Relaxed structures from a DFT study of Tl on Ge's site at the extrinsic stacking fault on (111) in Ge (Fd-3m)

They can include metastable forms, forms that only their symmetry keeps from distorting, and reference structures, such as a clean host or a free molecule. Many lattices were held, and may come from another functional. Learned potentials proposed many of the starting structures, and made any amorphous part.

A periodic cell with the fault and a point defect at one site (167 Ge and 1 Tl atoms, charge -1), relaxed in r2SCAN:
168
Lattice="12.0491 -6.9566 0 0 13.9131 0 0 0 22.9983" pbc="T T T"
Ge 6.023 -3.478 2.435
Ge 10.047 -3.488 2.43
Ge 4.008 0 2.43
Ge 8.034 0 2.438
Ge 2.004 3.47 2.43
Ge 6.028 3.479 2.434
Ge 10.047 3.486 2.429
Ge 0.001 6.953 2.434
Ge 4.017 6.956 2.439
Ge 8.043 6.956 2.43
Ge 2.004 10.442 2.43
Ge 0.002 -0.001 2.564
Ge 8.034 -4.638 3.251
Ge 2.013 -1.162 3.297
Ge 6.019 -1.156 3.252
Ge 10.043 -1.168 3.251
Ge 0.002 2.322 3.297
Ge 4.018 2.319 3.25
Ge 8.041 2.323 3.251
Ge 2.009 5.789 3.252
Ge 6.033 5.8 3.252
Ge 10.04 5.795 3.296
Ge 0.001 9.275 3.25
Ge 4.011 9.28 3.252
Ge 8.035 -4.64 5.711
Ge 2.032 -1.174 5.742
Ge 6.025 -1.163 5.713
Ge 10.043 -1.159 5.713
Ge 0.001 2.344 5.742
Ge 4.015 2.317 5.711
Ge 8.031 2.319 5.713
Ge 2.006 5.798 5.713
Ge 6.025 5.793 5.713
Ge 10.019 5.783 5.741
Ge 0 9.276 5.711
Ge 4.019 9.276 5.713
Ge 10.044 -5.799 6.539
Ge 8.036 -2.32 6.534
Ge 2.008 1.158 6.54
Ge 6.025 1.157 6.534
Ge 10.041 1.16 6.534
Ge 4.016 4.637 6.534
Ge 2.01 8.117 6.534
Ge 6.027 8.114 6.534
Ge 0.001 11.595 6.539
Ge 4.032 -2.328 6.563
Ge 8.02 4.629 6.562
Ge 0.001 4.654 6.562
Ge 10.04 -5.797 9.018
Ge 4.025 -2.324 9.035
Ge 8.034 -2.32 9.015
Ge 2.011 1.16 9.019
Ge 6.024 1.159 9.015
Ge 10.042 1.16 9.014
Ge 0.001 4.647 9.035
Ge 4.017 4.636 9.015
Ge 8.025 4.633 9.035
Ge 2.008 8.116 9.015
Ge 6.026 8.116 9.015
Ge 0.001 11.591 9.019
Ge 8.032 -4.638 9.843
Ge 2.009 -1.161 9.841
Ge 6.03 -1.158 9.844
Ge 10.036 -1.157 9.844
Ge 0 2.319 9.841
Ge 4.017 2.319 9.843
Ge 8.032 2.312 9.844
Ge 2.013 5.799 9.844
Ge 6.019 5.799 9.844
Ge 10.04 5.796 9.841
Ge 0 9.273 9.843
Ge 4.016 9.268 9.844
Ge 8.031 -4.636 12.296
Ge 2.008 -1.159 12.294
Ge 6.028 -1.155 12.294
Ge 10.037 -1.16 12.294
Ge 0.001 2.318 12.294
Ge 4.02 2.321 12.296
Ge 8.036 2.315 12.294
Ge 2.014 5.797 12.294
Ge 6.024 5.802 12.294
Ge 10.043 5.798 12.293
Ge 0.001 9.273 12.296
Ge 4.014 9.272 12.294
Ge 6.018 -3.475 13.109
Ge 10.042 -3.479 13.117
Ge 0 0 13.122
Ge 4.016 0 13.117
Ge 8.033 0 13.125
Ge 2.008 3.478 13.117
Ge 6.031 3.482 13.108
Ge 10.041 3.479 13.116
Ge 0 6.949 13.108
Ge 4.016 6.957 13.126
Ge 8.033 6.956 13.117
Ge 2.008 10.435 13.117
Ge 6.012 -3.471 15.584
Ge 10.04 -3.481 15.596
Ge 0.001 0 15.603
Ge 4.015 0.003 15.596
Ge 8.033 0 15.603
Ge 2.009 3.476 15.596
Ge 6.037 3.486 15.583
Ge 10.044 3.479 15.596
Ge 0 6.942 15.583
Ge 4.016 6.957 15.604
Ge 8.035 6.959 15.596
Ge 2.005 10.435 15.596
Ge 8.017 -4.628 16.398
Ge 2.009 -1.159 16.43
Ge 6.022 -1.156 16.422
Ge 10.041 -1.163 16.422
Ge 0.001 2.319 16.429
Ge 4.034 2.33 16.398
Ge 8.037 2.322 16.422
Ge 2.009 5.794 16.422
Ge 6.029 5.801 16.422
Ge 10.042 5.798 16.429
Ge 0 9.257 16.398
Ge 4.013 9.278 16.422
Ge 8.016 -4.628 18.846
Ge 4.033 2.329 18.845
Ge 0 9.256 18.846
Ge 2.003 -1.156 18.89
Ge 6.022 -1.155 18.881
Ge 10.039 -1.164 18.881
Ge 0 2.313 18.89
Ge 8.037 2.32 18.881
Ge 2.009 5.793 18.881
Ge 6.027 5.8 18.881
Ge 10.047 5.8 18.889
Ge 4.012 9.277 18.881
Ge 10.008 -5.777 19.679
Ge 4.014 -2.316 19.702
Ge 8.027 -2.319 19.697
Ge 2.043 1.18 19.68
Ge 6.028 1.166 19.697
Ge 10.044 1.155 19.697
Ge 0 4.634 19.701
Ge 4.023 4.638 19.697
Ge 8.037 4.641 19.701
Ge 2.005 8.112 19.698
Ge 6.022 8.122 19.697
Ge 0.001 11.555 19.68
Ge 9.941 -5.739 22.115
Ge 2.11 1.218 22.115
Ge 0.001 11.477 22.115
Ge 4.004 -2.311 22.163
Ge 8.012 -2.298 22.161
Ge 10.033 1.13 22.16
Ge 6.055 1.167 22.161
Ge 0.001 4.622 22.163
Ge 8.047 4.646 22.162
Ge 4.039 4.659 22.161
Ge 2.017 8.087 22.161
Ge 5.995 8.124 22.161
Ge 6.014 -3.472 22.971
Ge 10.007 -3.459 22.961
Tl 0.002 0 22.976
Ge 4.052 0.021 22.961
Ge 8.034 0 22.975
Ge 10.043 3.438 22.961
Ge 2.045 3.498 22.961
Ge 6.037 3.485 22.97
Ge 0.001 6.944 22.97
Ge 4.018 6.957 22.975
Ge 7.999 6.978 22.962
Ge 2.008 10.396 22.962
